Relaxed structures: Fm-3m K2Te(111) on Pm-3m BaSnO3(100)

3 cells of K2Te(111) on 5 of BaSnO3(100), with [10-1] along [011]; the film is strained by +1.4% and −2.4% in the plane and +0.4% along its normal. The learned potential PET-MAD placed the film on the substrate, for up to three pairs of terminations. DFT then relaxed up to 6 Å on each side of the interface, with the rest of the substrate held and the rest of the film rigid, and the same atoms of each slab alone.

The interface (25 Ba, 24 K, 75 O, 25 Sn and 12 Te atoms), relaxed in r2SCAN+rVV10:
161
Lattice="4.1233 4.1233 0 -12.3698 8.2465 0 0 0 50.4" pbc="T T F"
O -2.065 2.06 6.627
O 2.059 2.06 6.627
O -6.188 6.183 6.627
O -2.065 6.183 6.627
O -6.188 10.307 6.627
Ba -4.122 4.122 6.751
Ba 0.001 4.122 6.751
Ba -12.368 8.245 6.751
Ba -8.245 8.245 6.751
Ba -4.122 8.245 6.751
Sn -2.063 2.059 8.666
O 0 2.06 8.687
Sn 2.061 2.059 8.666
O -2.061 4.122 8.688
O 2.062 4.122 8.688
O -8.246 6.183 8.687
Sn -6.186 6.183 8.666
O -4.123 6.183 8.687
Sn -2.063 6.183 8.666
O 0 6.183 8.687
O -10.308 8.245 8.688
O -6.184 8.245 8.688
O -2.061 8.245 8.688
O -8.247 10.306 8.687
Sn -6.186 10.306 8.666
O -2.063 2.062 10.737
O 2.061 2.062 10.737
O -6.186 6.185 10.737
O -2.063 6.185 10.737
O -6.186 10.309 10.737
Ba -4.126 4.12 10.766
Ba -0.003 4.12 10.766
Ba 4.121 4.12 10.766
Ba -8.249 8.244 10.766
Ba -4.126 8.244 10.766
Sn -2.062 2.062 12.8
O 0 2.062 12.8
Sn 2.062 2.062 12.8
O -6.185 4.123 12.8
O -2.062 4.123 12.8
O 2.062 4.123 12.8
O -8.247 6.185 12.8
Sn -6.185 6.185 12.8
O -4.123 6.185 12.8
Sn -2.062 6.185 12.8
O 0 6.185 12.8
O -10.308 8.246 12.8
O -6.185 8.246 12.8
O -8.246 10.308 12.8
Sn -6.185 10.308 12.8
Ba 0 0 14.862
O -2.062 2.062 14.862
O 2.062 2.062 14.862
Ba -4.123 4.123 14.862
Ba 0 4.123 14.862
O -6.185 6.185 14.862
O -2.062 6.185 14.862
Ba -8.246 8.246 14.862
Ba -4.123 8.246 14.862
O -6.185 10.308 14.862
Sn -2.062 2.062 16.923
O 0 2.062 16.923
Sn 2.062 2.062 16.923
O -6.185 4.123 16.923
O -2.062 4.123 16.923
O 2.062 4.123 16.923
O -8.247 6.185 16.923
Sn -6.185 6.185 16.923
O -4.123 6.185 16.923
Sn -2.062 6.185 16.923
O 0 6.185 16.923
O -10.308 8.246 16.923
O -6.185 8.246 16.923
O -8.246 10.308 16.923
Sn -6.185 10.308 16.923
Ba 0 0 18.985
O -2.062 2.062 18.985
O 2.062 2.062 18.985
Ba -4.123 4.123 18.985
Ba 0 4.123 18.985
O -6.185 6.185 18.985
O -2.062 6.185 18.985
Ba -8.246 8.246 18.985
Ba -4.123 8.246 18.985
O -6.185 10.308 18.985
O -4.114 6.175 21.037
O -2.051 8.237 21.037
O -10.313 8.255 20.966
Sn -10.304 10.305 21.013
O -8.254 10.313 20.967
Sn -6.194 10.317 21.005
Sn -2.068 2.068 21.07
O -0.003 2.067 21.073
O -2.056 4.123 21.074
O 2.057 4.126 21.073
O -8.247 6.186 21.067
Sn -6.174 6.174 21.069
Sn -2.06 6.183 21.066
O 0 6.18 21.074
O -6.186 8.247 21.067
Ba -8.214 8.214 23.046
O -6.339 10.463 23.011
Ba -0.033 0.033 23.081
Ba -0.027 4.151 23.139
O -6.139 6.139 23.139
Ba -4.079 8.203 23.114
O -10.223 10.224 23.056
O -2.053 2.053 23.168
Ba -4.137 4.138 23.204
O -2.066 6.19 23.166
O -8.315 6.151 24.883
O -6.15 8.316 24.882
Sn -10.251 10.252 25.043
Sn -6.193 10.317 24.977
O 0.078 2.061 25.121
O 2.063 4.046 25.122
Sn -2.005 2.006 25.247
O -2.05 4.11 25.214
O -6.195 4.153 25.249
O -4.152 6.196 25.249
O 0.014 6.174 25.214
Sn -2.087 6.212 25.256
Sn -6.273 6.274 25.254
O -10.347 8.231 25.289
O -8.23 10.347 25.289
K 0.018 4.107 26.864
K -4.086 4.087 26.991
K -4.224 8.348 27.012
K -7.666 11.791 27.484
Te -7.133 7.133 27.975
Te -1.677 1.678 28.34
Te -2.154 6.279 28.558
K -5.215 5.216 29.9
K -0.019 4.144 29.994
K -0.908 0.91 32.105
K -2.282 6.408 32.105
K -7.78 7.782 32.105
Te 0.023 4.1 33.291
Te -5.475 5.474 33.291
Te -6.849 10.972 33.291
K -3.169 3.168 34.479
K -4.543 8.665 34.479
K -10.041 10.04 34.479
K 0.008 4.117 36.82
K -5.489 5.492 36.82
K -6.864 10.989 36.82
Te -3.184 3.183 38.006
Te -4.559 8.681 38.006
Te -10.057 10.056 38.006
K -0.878 0.877 39.195
K -2.252 6.375 39.195
K -7.75 7.749 39.195
K -3.194 3.213 41.522
K -4.568 8.711 41.522
K -10.066 10.085 41.522
Te -0.898 0.897 42.746
Te -2.272 6.395 42.746
Te -7.77 7.769 42.746
K 0.032 4.092 43.87
K -5.466 5.466 43.87
K -6.84 10.964 43.87

The strained slab of Fm-3m K2Te(111) alone (24 K and 12 Te atoms), relaxed in r2SCAN+rVV10:
36
Lattice="4.1233 4.1233 0 -12.3698 8.2465 0 0 0 30.24" pbc="T T F"
K -3.239 3.248 6.935
K -4.617 8.747 6.906
K -10.111 10.118 6.927
Te -0.935 0.942 8.031
Te -2.311 6.44 8.028
Te -7.8 7.806 8.029
K -0.002 4.133 9.259
K -5.495 5.503 9.251
K -6.871 10.999 9.251
K -0.966 0.981 11.568
K -2.34 6.478 11.568
K -7.838 7.853 11.568
Te -0.035 4.17 12.754
Te -5.533 5.545 12.754
Te -6.908 11.042 12.754
K -3.227 3.238 13.942
K -4.601 8.736 13.942
K -10.099 10.11 13.942
K -0.05 4.188 16.284
K -5.547 5.562 16.284
K -6.922 11.06 16.284
Te -3.242 3.254 17.47
Te -4.617 8.752 17.47
Te -10.115 10.126 17.47
K -0.936 0.947 18.658
K -2.31 6.445 18.658
K -7.808 7.819 18.658
K -3.252 3.284 20.986
K -4.626 8.781 20.986
K -10.124 10.156 20.986
Te -0.956 0.968 22.21
Te -2.33 6.465 22.21
Te -7.828 7.84 22.21
K -0.026 4.162 23.334
K -5.524 5.537 23.334
K -6.898 11.034 23.334

The interface (25 Ba, 24 K, 75 O, 25 Sn and 12 Te atoms), relaxed in r2SCAN+rVV10:
161
Lattice="4.1233 4.1233 0 -12.3698 8.2465 0 0 0 50.4" pbc="T T F"
Sn -2.063 2.06 6.528
O -0.001 2.059 6.509
Sn 2.06 2.06 6.528
O -6.182 4.121 6.509
O -2.059 4.122 6.509
O 2.064 4.122 6.509
O -8.248 6.182 6.509
Sn -6.187 6.184 6.528
O -4.124 6.182 6.509
Sn -2.063 6.184 6.528
O -0.001 6.182 6.509
O -10.306 8.245 6.509
O -6.182 8.245 6.509
O -8.248 10.306 6.509
Sn -6.187 10.307 6.528
Ba -4.125 4.12 8.5
Ba -0.002 4.12 8.5
Ba 4.122 4.12 8.5
Ba -8.248 8.243 8.5
Ba -4.125 8.243 8.5
O -2.062 2.061 8.554
O 2.062 2.061 8.554
O -6.185 6.184 8.554
O -2.062 6.184 8.554
O -6.185 10.307 8.554
Sn -2.061 2.06 10.616
O 0.001 2.061 10.61
O -6.183 4.122 10.61
O -2.059 4.122 10.61
O 2.064 4.122 10.61
O -8.246 6.184 10.61
Sn -6.184 6.183 10.616
O -4.123 6.185 10.61
Sn -2.061 6.183 10.616
O 0.001 6.184 10.61
O -10.306 8.245 10.61
O -6.183 8.245 10.61
Sn -10.307 10.306 10.616
O -8.246 10.308 10.61
Sn -6.184 10.306 10.616
Ba 0 0 12.67
O -2.062 2.062 12.67
O 2.062 2.062 12.67
Ba -4.123 4.123 12.67
Ba 0 4.123 12.67
O -6.185 6.185 12.67
O -2.062 6.185 12.67
Ba -8.246 8.246 12.67
Ba -4.123 8.246 12.67
O -6.185 10.308 12.67
Sn -2.062 2.062 14.732
O 0 2.062 14.732
Sn 2.062 2.062 14.732
O -6.185 4.123 14.732
O -2.062 4.123 14.732
O 2.062 4.123 14.732
O -8.247 6.185 14.732
Sn -6.185 6.185 14.732
O -4.123 6.185 14.732
Sn -2.062 6.185 14.732
O 0 6.185 14.732
O -10.308 8.246 14.732
O -6.185 8.246 14.732
O -8.246 10.308 14.732
Sn -6.185 10.308 14.732
Ba 0 0 16.794
O -2.062 2.062 16.794
O 2.062 2.062 16.794
Ba -4.123 4.123 16.794
Ba 0 4.123 16.794
O -6.185 6.185 16.794
O -2.062 6.185 16.794
Ba -8.246 8.246 16.794
Ba -4.123 8.246 16.794
O -6.185 10.308 16.794
Sn -2.062 2.062 18.855
O 0 2.062 18.855
Sn 2.062 2.062 18.855
O -6.185 4.123 18.855
O -2.062 4.123 18.855
O 2.062 4.123 18.855
O -8.247 6.185 18.855
Sn -6.185 6.185 18.855
O -4.123 6.185 18.855
Sn -2.062 6.185 18.855
O 0 6.185 18.855
O -10.308 8.246 18.855
O -6.185 8.246 18.855
O -8.246 10.308 18.855
Sn -6.185 10.308 18.855
O -2.04 2.036 20.923
O 2.03 2.079 20.924
Ba -4.11 4.128 20.887
Ba -0.003 4.108 20.894
Ba 4.106 4.114 20.901
O -6.183 6.2 20.907
O -2.062 6.192 20.907
Ba -8.252 8.252 20.892
Ba -4.112 8.264 20.882
O -6.177 10.298 20.913
O -4.091 6.222 22.935
O 0.002 6.175 22.896
O -10.319 8.23 22.902
O -6.157 8.266 22.947
Sn -2.094 2.037 23.005
O -0.037 2.024 23.026
O -2.062 4.117 22.97
O 2.011 4.085 23.04
O -6.155 4.168 22.953
O -8.217 6.21 22.994
Sn -6.137 6.225 22.974
Sn -2.038 6.213 22.969
Sn -10.34 10.261 23.014
O -8.275 10.293 22.958
Sn -6.197 10.317 22.982
Ba -0.107 4.072 24.887
Ba -4.082 4.214 24.893
Ba -8.201 8.2 24.897
Ba -4.019 8.38 24.87
Ba -8.352 12.258 24.942
O -2.002 6.233 24.982
O -6.08 6.251 25.035
O -6.214 10.324 24.999
O -2.174 2.072 25.058
O -10.323 10.165 25.065
K 0.847 6.068 27.521
K -5.323 6.936 27.571
K -10.354 9.087 27.556
Te -2.642 5.029 28.627
Te -8.365 6.29 28.602
Te 3.041 3.847 28.709
K -5.921 4.028 29.833
K -7.275 9.547 29.845
K -0.237 2.892 29.903
K 2.806 3.695 32.176
K -2.692 5.07 32.176
K -8.19 6.444 32.176
Te -0.387 2.762 33.362
Te -5.885 4.136 33.362
Te -7.259 9.634 33.362
K 0.545 5.953 34.551
K -4.953 7.327 34.551
K -10.45 8.702 34.551
K -0.401 2.779 36.892
K -5.899 4.154 36.892
K -7.273 9.651 36.892
Te 0.529 5.969 38.078
Te -4.968 7.343 38.078
Te -10.466 8.718 38.078
K 2.836 3.662 39.267
K -2.662 5.037 39.267
K -8.16 6.411 39.267
K 0.52 5.998 41.594
K -4.978 7.373 41.594
K -10.475 8.747 41.594
Te 2.816 3.683 42.818
Te -2.682 5.057 42.818
Te -8.18 6.431 42.818
K -0.378 2.754 43.942
K -5.875 4.128 43.942
K -7.25 9.626 43.942
